Relaxed structures: WSi2N4 on ZnPS3

In the stack, the two sheets are strained by up to about 3% to share a cell.

The stack (N52P6S18Si26W13Zn6), relaxed in r2SCAN+rVV10:
121
Lattice="10.3654 0 0 -5.1827 8.9767 0 0 0 27.5517" pbc="T T F"
S 1.701 0.985 7.005
S 5.184 1.033 7.005
S 8.667 0.984 7.006
S 0.002 4.025 7.006
S 3.485 3.977 7.005
S 6.884 3.976 7.006
S -1.698 6.968 7.005
S 1.702 6.969 7.006
S 5.184 7.018 7.006
P 0.002 0.003 7.51
P 5.184 2.995 7.509
P 0.001 5.987 7.51
Zn 3.455 0.001 8.595
Zn 6.911 0.002 8.594
Zn -1.726 2.994 8.594
Zn 1.729 2.994 8.595
Zn -3.454 5.986 8.594
Zn 3.456 5.987 8.594
P 0.002 0.003 9.698
P 5.183 2.994 9.697
P 0.002 5.987 9.698
S 0.001 1.968 10.198
S 3.478 2.014 10.192
S 6.885 2.009 10.192
S -1.698 5.003 10.194
S 1.702 5.006 10.197
S 5.186 4.962 10.189
S -3.476 7.999 10.194
S 0.002 7.952 10.196
S 3.484 7.998 10.198
N 9.081 0.63 13.573
N 1.507 1.32 13.573
N 4.301 2.012 13.578
N 7.087 2.704 13.58
N -0.487 3.394 13.574
N 2.305 4.082 13.577
N 5.094 4.772 13.584
N -2.483 5.466 13.579
N 0.309 6.154 13.57
N 3.099 6.843 13.576
N 5.889 7.535 13.576
N -1.683 8.226 13.575
N 1.109 8.917 13.575
Si 4.696 0.4 14.073
Si 7.486 1.091 14.073
Si -0.088 1.782 14.072
Si 2.703 2.471 14.072
Si 5.494 3.163 14.081
Si -2.082 3.854 14.074
Si 0.709 4.543 14.073
Si 3.499 5.233 14.075
Si 6.289 5.924 14.075
Si -1.286 6.615 14.074
Si 1.505 7.305 14.073
Si 4.295 7.995 14.074
Si -3.278 8.686 14.073
N 4.696 0.4 15.805
N 7.487 1.091 15.805
N -0.089 1.781 15.804
N 2.702 2.471 15.805
N 5.493 3.162 15.809
N -2.082 3.853 15.806
N 0.709 4.544 15.804
N 3.499 5.234 15.807
N 6.289 5.924 15.806
N -1.284 6.615 15.805
N 1.505 7.305 15.805
N 4.297 7.996 15.805
N -3.278 8.686 15.805
W 0.31 0.17 17.067
W 3.1 0.86 17.066
W 5.892 1.551 17.067
W 8.682 2.242 17.067
W 1.107 2.932 17.066
W 3.898 3.622 17.067
W 6.689 4.313 17.068
W -0.886 5.004 17.067
W 1.904 5.694 17.067
W 4.695 6.385 17.067
W -2.879 7.075 17.066
W -0.089 7.766 17.067
W 2.702 8.456 17.066
N 4.695 0.4 18.328
N 7.486 1.091 18.328
N -0.089 1.781 18.327
N 2.702 2.472 18.327
N 5.493 3.162 18.328
N -2.082 3.853 18.328
N 0.709 4.543 18.328
N 3.499 5.234 18.328
N 6.29 5.925 18.328
N -1.285 6.615 18.328
N 1.506 7.305 18.328
N 4.297 7.996 18.328
N -3.278 8.687 18.327
Si 4.695 0.4 20.06
Si 7.486 1.09 20.061
Si -0.089 1.781 20.06
Si 2.702 2.472 20.06
Si 5.493 3.162 20.06
Si -2.082 3.853 20.061
Si 0.709 4.543 20.06
Si 3.499 5.234 20.06
Si 6.29 5.925 20.06
Si -1.284 6.614 20.06
Si 1.506 7.305 20.06
Si 4.297 7.996 20.06
Si -3.278 8.687 20.059
N 9.081 0.63 20.561
N 1.506 1.321 20.56
N 4.297 2.012 20.56
N 7.088 2.702 20.561
N -0.487 3.392 20.56
N 2.303 4.083 20.56
N 5.094 4.773 20.56
N -2.481 5.464 20.56
N 0.31 6.154 20.56
N 3.1 6.845 20.56
N 5.892 7.536 20.56
N -1.683 8.226 20.56
N 1.107 8.916 20.56
